Relaxed structures: Fm-3m Cu(100) on Fm-3m YSe(100)

5 cells of Cu(100) on 2 of YSe(100), with [031] along [001]; the film is strained by +1.7% and +1.7% in the plane and −2.5% along its normal. The learned potential PET-MAD placed the film on the substrate, for up to three pairs of terminations. DFT then relaxed up to 6 Å on each side of the interface, with the rest of the substrate held and the rest of the film rigid, and the same atoms of each slab alone.

The interface (Cu35Se10Y10), relaxed in r2SCAN+rVV10:
55
Lattice="4.0599 4.0599 0 -4.0599 4.0599 0 0 0 38.4" pbc="T T F"
Se -2.03 6.088 6.955
Se 2.03 6.088 6.955
Y 0 4.057 7.352
Y 0 8.117 7.352
Y -2.03 6.083 9.929
Y 2.03 6.083 9.929
Se -0.001 4.055 10.075
Se -0.001 8.115 10.075
Y 0 0 12.866
Se -2.03 2.03 12.866
Se 2.03 2.03 12.866
Y 0 4.06 12.866
Y -2.032 2.039 15.727
Y 2.03 2.04 15.727
Se 0 0.011 15.8
Se -0.001 4.069 15.779
Se -2.031 2.044 18.565
Se 2.028 2.053 18.565
Y -0.007 4.081 18.756
Y 0.004 0.017 18.858
Cu 0.759 2.472 21.189
Cu -1.665 3.359 21.189
Cu 1.648 4.897 21.173
Cu -0.779 5.785 21.175
Cu -0.007 0.069 21.467
Cu -0.008 4.132 22.889
Cu -0.847 1.736 22.963
Cu 2.382 3.293 22.959
Cu -2.399 4.966 22.964
Cu 0.826 6.517 22.96
Cu -0.009 0.069 24.655
Cu 0.791 2.508 24.686
Cu -1.631 3.329 24.686
Cu 1.613 4.929 24.687
Cu -0.809 5.753 24.687
Cu -0.821 1.694 26.417
Cu 2.427 3.318 26.417
Cu -0.009 4.13 26.417
Cu -2.445 4.942 26.417
Cu 0.803 6.566 26.417
Cu -0.009 0.07 28.123
Cu 0.803 2.506 28.123
Cu -1.633 3.318 28.123
Cu 1.615 4.942 28.123
Cu -0.821 5.754 28.123
Cu -0.823 1.692 29.861
Cu 2.425 3.316 29.861
Cu -0.011 4.128 29.861
Cu -2.447 4.94 29.861
Cu 0.801 6.564 29.861
Cu -0.01 0.067 31.535
Cu 0.802 2.503 31.535
Cu -1.634 3.315 31.535
Cu 1.614 4.939 31.535
Cu -0.822 5.751 31.535

The strained slab of Fm-3m Cu(100) alone (Cu35), relaxed in r2SCAN+rVV10:
35
Lattice="4.0599 4.0599 0 -4.0599 4.0599 0 0 0 24" pbc="T T F"
Cu -0.009 0.075 6.85
Cu 0.802 2.511 6.851
Cu -1.633 3.322 6.851
Cu 1.616 4.947 6.851
Cu -0.822 5.758 6.85
Cu -0.821 1.699 8.533
Cu 2.426 3.323 8.532
Cu -0.009 4.135 8.532
Cu -2.446 4.947 8.532
Cu 0.802 6.571 8.532
Cu -0.009 0.075 10.269
Cu 0.803 2.511 10.269
Cu -1.633 3.323 10.269
Cu 1.615 4.947 10.269
Cu -0.822 5.759 10.269
Cu -0.821 1.699 12.001
Cu 2.427 3.323 12.001
Cu -0.009 4.135 12.001
Cu -2.445 4.947 12.001
Cu 0.803 6.571 12.001
Cu -0.01 0.076 13.707
Cu 0.803 2.511 13.707
Cu -1.633 3.324 13.707
Cu 1.614 4.947 13.707
Cu -0.822 5.759 13.707
Cu -0.823 1.697 15.445
Cu 2.425 3.321 15.445
Cu -0.011 4.133 15.445
Cu -2.447 4.945 15.445
Cu 0.801 6.569 15.445
Cu -0.011 0.073 17.119
Cu 0.801 2.509 17.119
Cu -1.634 3.32 17.119
Cu 1.613 4.944 17.119
Cu -0.823 5.756 17.119
